Relaxed point defects in HgSrO2 (R-3m)

Each is one defect in a periodic cell, named by the atoms that it adds and removes. Nearby atoms may have rearranged, and its site needn't be the most stable one. Unless it was free, the lattice is the bulk crystal's, which may come from another functional.

Sr in place of one O atom (Hg12O23Sr13, charge -2), relaxed in r2SCAN:
48
Lattice="-7.6681 2.2136 -6.3525 -1.917 -7.7475 -6.3525 -9.5851 1.1068 6.3525" pbc="T T T"
Sr -9.552 -3.116 -9.313
O -11.455 -4.526 -8.351
O -7.722 -4.467 -8.277
O -9.393 -0.927 -8.305
O -15.293 -4.411 -8.176
Sr -7.725 -0.221 -6.551
Hg -10.696 -1.675 -6.397
Hg -11.465 -4.55 -6.325
Hg -7.713 -4.446 -6.284
Hg -15.288 -4.426 -6.188
Hg -1.858 -7.083 -5.901
O -9.335 -0.814 -4.666
O -6.181 -0.687 -4.659
O -11.474 -4.582 -4.305
O -7.681 -4.428 -4.305
O -13.585 -1.02 -4.32
O -3.806 -4.478 -4.235
O -15.247 -4.391 -4.209
Sr -11.532 -2.218 -3.321
Sr -7.697 -2.069 -3.3
Sr -9.672 1.062 -3.189
Sr -5.741 -5.492 -3.059
Sr -3.725 -2.22 -3.132
Sr -5.647 1.075 -3.146
Sr -13.306 -5.596 -2.968
Sr -9.602 -5.559 -2.996
Sr -15.34 -2.136 -2.984
Sr -13.521 1.084 -2.983
O -11.446 -0.063 -2.055
O -9.625 -3.231 -2.014
O -5.849 -3.167 -2.014
O -7.667 0.127 -1.999
O -13.314 -3.344 -1.94
O -3.864 -0.035 -1.904
O -15.602 0.101 -1.859
Hg -9.585 -3.293 -0.026
Hg -5.891 -3.201 0.009
Hg -11.476 0.004 -0.032
Hg -7.605 0.13 -0.016
Hg -13.342 -3.293 0.087
Hg -14.354 -0.529 0.089
Hg -3.888 -0.027 0.088
O -9.55 -3.347 1.962
O -11.449 0.112 1.981
O -7.534 0.104 1.967
O -3.925 0.038 2.066
Sr -9.526 -1.038 2.958
O -9.531 0.945 4.627

Sr in place of one O atom (Hg12O23Sr13, charge +3, atomic moments summing to 0.7 μB), relaxed in r2SCAN:
48
Lattice="-7.6681 2.2136 -6.3525 -1.917 -7.7475 -6.3525 -9.5851 1.1068 6.3525" pbc="T T T"
Sr -9.587 -3.222 -9.48
O -15.327 -4.5 -8.36
O -11.458 -4.417 -8.351
O -7.696 -4.426 -8.353
O -9.667 -1.159 -8.312
Hg -15.396 -4.529 -6.38
Hg -11.42 -4.368 -6.366
Hg -7.668 -4.356 -6.366
Hg -3.918 -4.429 -6.372
Hg -13.42 -1.139 -6.369
Hg -9.726 -1.106 -6.35
Sr -7.632 0.66 -4.717
O -15.45 -4.562 -4.387
O -11.417 -4.399 -4.398
O -3.847 -4.421 -4.389
O -7.622 -4.347 -4.392
O -13.393 -1.163 -4.401
O -5.862 -0.874 -4.424
O -9.464 -0.822 -4.37
O -11.388 2.125 -4.212
Sr -13.315 -5.584 -3.315
Sr -9.507 -5.556 -3.264
Sr -15.324 -2.264 -3.256
Sr -13.542 1.075 -3.295
Sr -5.751 -5.532 -3.166
Sr -11.569 -2.277 -3.157
Sr -3.864 -2.253 -3.171
Sr -7.691 -2.302 -3.072
Sr -10.049 1.037 -2.588
Sr -5.239 1.061 -2.648
O -7.633 0.292 -2.274
O -13.474 -3.458 -2.003
O -9.612 -3.326 -1.972
O -5.776 -3.3 -1.992
O -15.344 -0.095 -2.028
O -11.899 -0.191 -1.856
O -3.462 -0.181 -1.793
Hg -11.529 -5.598 -0.244
Hg -7.664 0.152 -0.234
Hg -15.233 -0.048 -0.069
Hg -9.558 -3.284 0.015
Hg -11.755 -0.173 0.112
Hg -3.558 -0.154 0.18
O -7.712 0.013 1.732
O -9.586 -3.333 1.991
O -11.536 -0.086 2.057
Sr -9.586 -1.137 3.154
O -9.487 1.058 4.333

Sr in place of one O atom (Hg12O23Sr13, charge +1, atomic moments summing to 0.8 μB), relaxed in r2SCAN:
48
Lattice="-7.6681 2.2136 -6.3525 -1.917 -7.7475 -6.3525 -9.5851 1.1068 6.3525" pbc="T T T"
Sr -9.588 -3.284 -9.598
O -9.7 -1.205 -8.392
O -15.291 -4.482 -8.306
O -7.678 -4.354 -8.304
O -11.488 -4.322 -8.301
Hg -3.902 -4.431 -6.355
Hg -9.903 -1.271 -6.437
Hg -15.353 -4.528 -6.328
Hg -11.449 -4.358 -6.316
Hg -7.694 -4.324 -6.314
Sr -7.661 0.401 -5.084
O -9.597 -0.981 -4.468
O -5.772 -1.009 -4.498
O -3.905 -4.386 -4.37
O -13.369 -1.142 -4.399
O -15.376 -4.564 -4.342
O -11.451 -4.414 -4.348
O -7.684 -4.313 -4.337
O -11.385 2.202 -4.222
Sr -15.312 -2.262 -3.271
Sr -13.472 1.104 -3.271
Sr -5.78 -5.479 -3.153
Sr -3.867 -2.225 -3.201
Sr -13.281 -5.623 -3.145
Sr -9.578 -5.582 -3.139
Sr -11.547 -2.26 -3.142
Sr -7.724 -2.214 -3.03
O -7.646 0.41 -2.786
Sr -9.914 1.127 -2.666
Sr -5.376 1.12 -2.714
O -15.249 -0.12 -2.069
O -13.464 -3.402 -1.988
O -5.793 -3.248 -1.988
O -9.613 -3.29 -1.947
O -11.76 -0.14 -1.867
O -3.6 -0.161 -1.806
Hg -7.85 -0.068 -0.187
Hg -15.049 -0.192 -0.117
Hg -11.482 -5.694 0.019
Hg -9.564 -3.252 0.045
Hg -5.755 -3.299 -0.013
Hg -11.634 -0.125 0.106
Hg -3.614 -0.098 0.166
O -7.662 0.019 1.941
O -9.544 -3.282 2.026
O -11.506 -0.065 2.062
Sr -9.545 -1.086 3.218
O -9.512 1.037 4.414

Sr in place of one O atom (Hg12O23Sr13, charge -1, atomic moments summing to 0.8 μB), loosely relaxed in r2SCAN:
48
Lattice="-7.6681 2.2136 -6.3525 -1.917 -7.7475 -6.3525 -9.5851 1.1068 6.3525" pbc="T T T"
Sr -9.552 -3.123 -9.333
O -11.446 -4.504 -8.352
O -7.728 -4.475 -8.295
O -9.375 -0.956 -8.261
O -15.301 -4.414 -8.192
Sr -7.746 -0.194 -6.556
Hg -10.656 -1.66 -6.362
Hg -11.472 -4.529 -6.329
Hg -7.724 -4.458 -6.301
Hg -3.771 -4.388 -6.255
Hg -15.288 -4.424 -6.206
O -9.291 -0.802 -4.671
O -6.141 -0.747 -4.676
O -11.492 -4.566 -4.314
O -7.682 -4.438 -4.322
O -13.565 -1.035 -4.312
O -15.252 -4.409 -4.226
O -3.818 -4.405 -4.245
Sr -11.538 -2.225 -3.302
Sr -7.704 -2.117 -3.276
Sr -9.673 1.066 -3.158
Sr -5.748 -5.491 -3.066
Sr -5.64 1.074 -3.13
Sr -13.315 -5.588 -2.981
Sr -9.608 -5.567 -3.017
Sr -15.351 -2.161 -3.03
Sr -3.718 -2.224 -3.039
Sr -13.502 1.101 -3.033
O -9.63 -3.245 -2.013
O -5.841 -3.181 -1.994
O -11.468 -0.055 -2.021
O -7.657 0.104 -2.018
O -13.338 -3.317 -1.91
O -3.858 -0.013 -1.893
O -15.561 0.07 -1.834
Hg -9.582 -3.294 -0.025
Hg -5.875 -3.217 0.024
Hg -11.477 0.024 -0.015
Hg -7.602 0.108 -0.034
Hg -14.391 -0.435 0.074
Hg -3.877 -0.019 0.097
Hg -11.455 -5.954 0.409
O -7.552 0.087 1.948
O -9.552 -3.331 1.963
O -11.489 0.08 1.987
O -3.902 0.034 2.073
Sr -9.525 -1.034 2.951
O -9.542 0.917 4.602

Hg in place of one O atom (Hg13O23Sr12, charge +2), loosely relaxed in r2SCAN:
48
Lattice="-7.6681 2.2136 -6.3525 -1.917 -7.7475 -6.3525 -9.5851 1.1068 6.3525" pbc="T T T"
Sr -9.58 -3.259 -9.508
O -15.354 -4.418 -8.359
O -11.466 -4.404 -8.38
O -7.69 -4.403 -8.357
O -9.621 -1.158 -8.304
Hg -3.846 -4.462 -6.38
Hg -15.389 -4.432 -6.379
Hg -11.45 -4.336 -6.4
Hg -7.636 -4.338 -6.376
Hg -9.671 -1.157 -6.332
Hg -13.398 -1.123 -6.33
Hg -7.671 0.511 -4.677
O -15.395 -4.452 -4.392
O -3.803 -4.446 -4.399
O -11.447 -4.326 -4.437
O -7.581 -4.323 -4.406
O -13.404 -1.099 -4.361
O -9.478 -0.984 -4.325
O -5.846 -0.989 -4.346
O -11.472 2.158 -4.258
Sr -13.353 -5.5 -3.306
Sr -9.518 -5.483 -3.309
Sr -5.743 -5.524 -3.192
Sr -3.841 -2.258 -3.15
Sr -15.337 -2.2 -3.227
Sr -13.532 1.123 -3.218
Sr -11.559 -2.238 -3.137
Sr -7.659 -2.3 -3.018
Sr -9.933 1.076 -2.756
Sr -5.362 1.098 -2.801
O -7.631 0.136 -2.151
O -13.478 -3.367 -2.006
O -9.619 -3.324 -1.986
O -5.728 -3.341 -1.954
O -15.386 -0.016 -1.977
O -11.78 -0.097 -1.887
O -3.561 -0.109 -1.848
Hg -7.659 0.087 -0.138
Hg -9.628 -3.352 -0.01
Hg -15.282 -0.043 -0.01
Hg -11.701 -0.09 0.083
Hg -3.656 -0.094 0.129
O -7.704 0.019 1.829
O -9.621 -3.342 1.966
O -11.568 -0.035 2.039
Sr -9.6 -1.098 3.1
O -9.508 1.223 4.108
Hg -9.545 1.067 6.091

Hg in place of one O atom (Hg13O23Sr12, charge -2), relaxed in r2SCAN:
48
Lattice="-7.6681 2.2136 -6.3525 -1.917 -7.7475 -6.3525 -9.5851 1.1068 6.3525" pbc="T T T"
Sr -9.527 -3.131 -9.539
O -7.721 -4.487 -8.408
O -11.409 -4.449 -8.441
O -9.46 -1.081 -8.364
O -15.283 -4.417 -8.326
Hg -11.446 -4.475 -6.422
Hg -7.694 -4.424 -6.417
Hg -10.642 -1.663 -6.435
Hg -15.322 -4.41 -6.347
Hg -8.23 0.082 -5.91
O -11.489 -4.517 -4.418
O -15.318 -4.423 -4.366
O -7.623 -4.411 -4.439
O -3.848 -4.354 -4.345
O -5.602 -1.151 -4.286
O -13.515 -1.063 -4.316
O -9.54 -1.03 -4.184
Sr -11.47 -2.221 -3.293
Sr -9.584 -5.516 -3.157
Sr -5.714 -5.502 -3.172
Sr -7.679 -2.189 -3.188
Sr -5.625 1.043 -3.166
Sr -13.421 1.102 -3.157
Sr -13.316 -5.543 -3.123
Sr -15.323 -2.204 -3.143
Sr -3.753 -2.246 -3.026
Sr -9.679 1.02 -2.999
O -13.397 -3.307 -1.973
O -9.574 -3.308 -1.972
O -5.848 -3.327 -1.975
O -7.581 0.083 -1.985
O -15.211 -0.056 -1.92
O -11.564 -0.039 -1.907
O -3.808 0.043 -1.913
Hg -13.369 -3.3 0.016
Hg -9.535 -3.299 0.024
Hg -5.859 -3.309 0.032
Hg -7.59 0.045 0.005
Hg -15.165 -0.079 0.068
Hg -11.549 -0.026 0.079
Hg -3.749 -0.025 0.069
Hg -11.429 -5.956 0.189
O -9.47 -3.202 2.014
O -11.496 0 2.048
O -7.603 0.015 1.979
O -3.784 -0.019 2.048
Sr -9.528 -1.009 3.385
O -9.514 1.243 4.338

Hg in place of one O atom (Hg13O23Sr12, charge -4), relaxed in r2SCAN:
48
Lattice="-7.6681 2.2136 -6.3525 -1.917 -7.7475 -6.3525 -9.5851 1.1068 6.3525" pbc="T T T"
Sr -9.533 -3.153 -9.58
O -11.349 -4.491 -8.426
O -7.727 -4.464 -8.388
O -9.455 -1.112 -8.4
O -15.208 -4.437 -8.272
Hg -11.378 -4.529 -6.406
Hg -7.681 -4.41 -6.397
Hg -10.642 -1.699 -6.449
Hg -16.432 -4.318 -6.26
Hg -8.304 0.136 -6.006
O -11.377 -4.533 -4.407
O -7.599 -4.403 -4.418
O -15.163 -4.424 -4.261
O -3.889 -4.355 -4.295
O -5.598 -1.15 -4.281
O -13.472 -1.012 -4.294
O -9.52 -1.056 -4.203
Sr -11.444 -2.23 -3.303
Sr -13.307 -5.521 -3.169
Sr -15.273 -2.26 -3.185
Sr -7.653 -2.17 -3.203
Sr -5.493 1.092 -3.222
Sr -9.647 1.019 -3.064
Sr -13.396 1.174 -3.057
Sr -9.505 -5.575 -3.04
Sr -5.746 -5.537 -3.046
Sr -3.75 -2.245 -3.035
O -13.326 -3.258 -1.954
O -9.549 -3.273 -1.992
O -7.539 0.118 -2.019
O -5.837 -3.274 -1.948
O -15.224 -0.06 -1.93
O -11.499 -0.056 -1.934
O -3.763 0.008 -1.908
Hg -9.514 -3.354 0.009
Hg -11.531 -0.042 0.049
Hg -7.547 0.053 -0.027
Hg -11.634 -5.939 0.104
Hg -13.344 -3.334 0.05
Hg -5.856 -3.263 0.059
Hg -15.173 -0.008 0.064
Hg -3.632 -0.009 0.088
O -7.569 -0.002 1.947
O -9.465 -3.241 2.007
O -11.49 -0.039 2.018
O -3.782 0.002 2.08
Sr -9.511 -1.035 3.33
O -9.53 1.174 4.233

Hg in place of one O atom (Hg13O23Sr12, charge +1, atomic moments summing to 0.7 μB), relaxed in r2SCAN:
48
Lattice="-7.6681 2.2136 -6.3525 -1.917 -7.7475 -6.3525 -9.5851 1.1068 6.3525" pbc="T T T"
Sr -9.579 -3.217 -9.531
O -11.422 -4.47 -8.409
O -7.756 -4.477 -8.402
O -15.347 -4.456 -8.345
O -9.598 -1.182 -8.26
Hg -15.402 -4.464 -6.367
Hg -11.443 -4.429 -6.42
Hg -7.689 -4.44 -6.414
Hg -3.948 -4.364 -6.338
Hg -13.438 -1.156 -6.323
Hg -9.693 -1.224 -6.281
Hg -5.638 -1.239 -6.296
Hg -7.65 0.907 -5.512
O -15.432 -4.478 -4.384
O -11.486 -4.417 -4.444
O -7.615 -4.421 -4.439
O -3.868 -4.4 -4.353
O -13.426 -1.149 -4.348
O -9.637 -1.139 -4.296
O -5.687 -1.128 -4.305
O -11.443 2.135 -4.285
Sr -13.409 -5.556 -3.274
Sr -9.544 -5.539 -3.258
Sr -5.754 -5.565 -3.167
Sr -7.653 -2.251 -3.166
Sr -15.361 -2.244 -3.192
Sr -13.457 1.059 -3.158
Sr -11.554 -2.289 -3.14
Sr -3.825 -2.259 -3.088
Sr -5.578 0.988 -2.959
Sr -9.746 0.97 -2.936
O -13.5 -3.375 -1.972
O -9.564 -3.332 -1.959
O -7.655 -0.001 -1.991
O -5.77 -3.369 -1.948
O -15.321 -0.088 -1.919
O -11.61 -0.103 -1.889
O -3.713 -0.048 -1.884
Hg -11.507 -5.373 -0.324
Hg -9.499 -3.226 0.029
Hg -7.665 -0.029 0
Hg -11.569 -0.106 0.089
Hg -3.725 -0.068 0.095
O -9.551 -3.241 2.016
O -7.669 -0.04 1.975
O -11.507 -0.078 2.057
Sr -9.56 -1.08 3.279
O -9.562 1.167 4.285

Hg in place of one O atom (Hg13O23Sr12, charge -1, atomic moments summing to 0.8 μB), relaxed in r2SCAN:
48
Lattice="-7.6681 2.2136 -6.3525 -1.917 -7.7475 -6.3525 -9.5851 1.1068 6.3525" pbc="T T T"
Sr -9.551 -3.143 -9.543
O -11.425 -4.456 -8.43
O -7.743 -4.493 -8.423
O -15.307 -4.443 -8.35
O -9.508 -1.092 -8.294
Hg -15.347 -4.439 -6.371
Hg -11.441 -4.405 -6.419
Hg -7.703 -4.438 -6.432
Hg -3.848 -4.387 -6.312
Hg -10.282 -1.592 -6.304
Hg -13.423 -1.142 -6.318
Hg -8.01 0.358 -5.842
O -7.636 -4.419 -4.452
O -15.348 -4.446 -4.39
O -11.496 -4.444 -4.421
O -3.871 -4.347 -4.321
O -5.625 -1.179 -4.305
O -13.431 -1.125 -4.327
O -9.626 -1.09 -4.238
Sr -13.343 -5.546 -3.153
Sr -9.589 -5.53 -3.178
Sr -5.738 -5.523 -3.184
Sr -15.335 -2.227 -3.171
Sr -7.674 -2.223 -3.199
Sr -5.631 1.026 -3.154
Sr -13.436 1.083 -3.178
Sr -11.506 -2.263 -3.146
Sr -3.781 -2.242 -3.034
Sr -9.716 1.011 -3.002
O -5.806 -3.342 -1.956
O -7.629 0.049 -2.02
O -13.452 -3.332 -1.949
O -9.541 -3.317 -1.948
O -15.235 -0.078 -1.93
O -11.577 -0.038 -1.891
O -3.815 0.034 -1.922
Hg -9.507 -3.266 0.049
Hg -7.633 0.014 -0.026
Hg -11.442 -5.696 0.078
Hg -15.151 -0.15 0.052
Hg -11.551 -0.039 0.093
Hg -3.763 -0.018 0.057
O -9.484 -3.186 2.041
O -7.626 -0.005 1.951
O -3.788 -0.032 2.035
O -11.497 -0.029 2.061
Sr -9.536 -1.018 3.356
O -9.535 1.218 4.316

Hg in place of one O atom (Hg13O23Sr12, charge -3, atomic moments summing to 0.7 μB), relaxed in r2SCAN:
48
Lattice="-7.6681 2.2136 -6.3525 -1.917 -7.7475 -6.3525 -9.5851 1.1068 6.3525" pbc="T T T"
Sr -9.518 -3.135 -9.547
O -11.372 -4.485 -8.437
O -7.722 -4.464 -8.384
O -9.464 -1.079 -8.38
O -15.245 -4.429 -8.32
Hg -11.412 -4.524 -6.418
Hg -7.683 -4.411 -6.395
Hg -10.651 -1.709 -6.449
Hg -16.021 -4.312 -6.302
Hg -8.319 0.113 -5.999
O -11.434 -4.537 -4.416
O -7.6 -4.407 -4.418
O -15.225 -4.428 -4.28
O -3.857 -4.379 -4.322
O -5.616 -1.138 -4.285
O -13.49 -1.038 -4.305
O -9.534 -1.056 -4.205
Sr -11.456 -2.233 -3.298
Sr -15.294 -2.227 -3.155
Sr -7.671 -2.176 -3.194
Sr -5.568 1.078 -3.191
Sr -13.312 -5.535 -3.146
Sr -9.539 -5.538 -3.103
Sr -5.727 -5.525 -3.094
Sr -13.408 1.138 -3.11
Sr -3.757 -2.248 -3.049
Sr -9.661 1.009 -3.045
O -13.353 -3.296 -1.957
O -9.564 -3.282 -1.976
O -5.836 -3.294 -1.963
O -7.565 0.1 -2.003
O -11.529 -0.051 -1.927
O -15.222 -0.047 -1.925
O -3.792 0.018 -1.913
Hg -13.336 -3.341 0.035
Hg -9.516 -3.32 0.025
Hg -5.86 -3.287 0.045
Hg -7.579 0.046 -0.012
Hg -15.187 -0.021 0.066
Hg -11.535 -0.027 0.056
Hg -3.71 -0.025 0.072
Hg -11.354 -5.979 0.17
O -9.456 -3.208 2.023
O -11.495 -0.017 2.026
O -7.591 0.009 1.962
O -3.781 -0.004 2.055
Sr -9.523 -1.013 3.35
O -9.516 1.22 4.3

One interstitial O atom (Hg23O47Sr23, charge -2), relaxed in r2SCAN:
93
Lattice="0 2.2136 12.7051 11.5021 -2.2136 6.3525 9.5851 9.9611 0" pbc="T T T"
O 7.673 6.654 1.897
O 3.816 0.022 1.967
O 5.762 3.291 1.971
O 9.593 9.957 1.98
Sr 5.751 5.545 3.124
Sr 9.555 5.557 3.145
Sr 3.837 2.212 3.171
Sr 7.672 2.207 3.174
Sr 11.493 8.855 3.165
O 3.833 4.433 4.337
O 7.661 4.425 4.348
O 1.933 1.111 4.354
O 5.753 1.116 4.366
O 9.596 1.128 4.366
O 11.462 4.432 4.361
O 9.577 7.743 4.367
O 13.382 7.764 4.383
Hg 1.892 1.113 6.336
Hg 5.763 1.108 6.345
Hg 9.586 1.125 6.345
Hg 13.428 1.103 6.327
Hg 3.858 4.445 6.321
Hg 7.649 4.448 6.332
Hg 11.477 4.433 6.338
Hg 15.367 4.453 6.255
Hg 17.256 7.695 6.27
Hg 9.558 7.756 6.348
Hg 13.391 7.746 6.357
O 15.33 4.437 8.243
O 1.936 1.106 8.314
O 5.769 1.103 8.318
O 9.584 1.118 8.319
O 13.442 1.117 8.304
O 3.833 4.392 8.302
O 7.689 4.397 8.313
O 11.495 4.428 8.316
O 9.595 7.736 8.327
O 13.406 7.729 8.331
O 17.255 7.74 8.255
Sr 11.51 0.004 9.528
Sr 1.917 3.311 9.495
Sr 5.758 3.304 9.502
Sr 9.586 3.306 9.521
Sr 13.439 3.339 9.488
Sr 7.653 6.634 9.507
Sr 11.504 6.643 9.526
Sr 9.585 9.972 9.515
Sr 13.423 9.956 9.53
Sr 7.672 -0.052 9.578
Sr 15.371 6.652 9.55
Sr 19.134 6.658 9.565
O 17.251 5.452 10.616
O 7.622 8.874 10.636
O 15.278 8.876 10.623
O 19.244 8.891 10.628
O 3.832 2.227 10.708
O 7.672 2.212 10.719
O 11.529 2.241 10.703
O 5.75 5.485 10.727
O 9.595 5.516 10.722
O 13.42 5.526 10.703
O 11.503 8.842 10.721
Hg 17.253 5.452 12.642
Hg 7.63 8.888 12.615
Hg 15.264 8.881 12.648
Hg 0.022 2.218 12.712
Hg 3.84 2.195 12.69
Hg 7.671 2.184 12.701
Hg 11.509 2.207 12.686
Hg 5.755 5.49 12.699
Hg 9.59 5.528 12.698
Hg 13.442 5.543 12.684
Hg 11.525 8.855 12.702
Hg 19.259 8.901 12.653
O 17.268 7.752 12.946
O 7.671 2.224 14.68
O 11.517 2.248 14.667
O 17.257 5.278 14.66
O 9.581 5.537 14.676
O 13.41 5.53 14.663
O 11.469 8.856 14.681
O 15.115 8.972 14.665
O 19.401 8.988 14.67
Sr 17.257 7.75 15.406
Sr 15.353 4.417 15.846
Sr 9.599 1.097 15.868
Sr 11.507 4.439 15.864
Sr 13.417 7.762 15.861
Sr 15.323 11.049 15.862
O 15.361 6.651 16.983
O 17.253 9.912 16.994
O 11.536 0.02 17.089
O 13.406 3.31 17.056
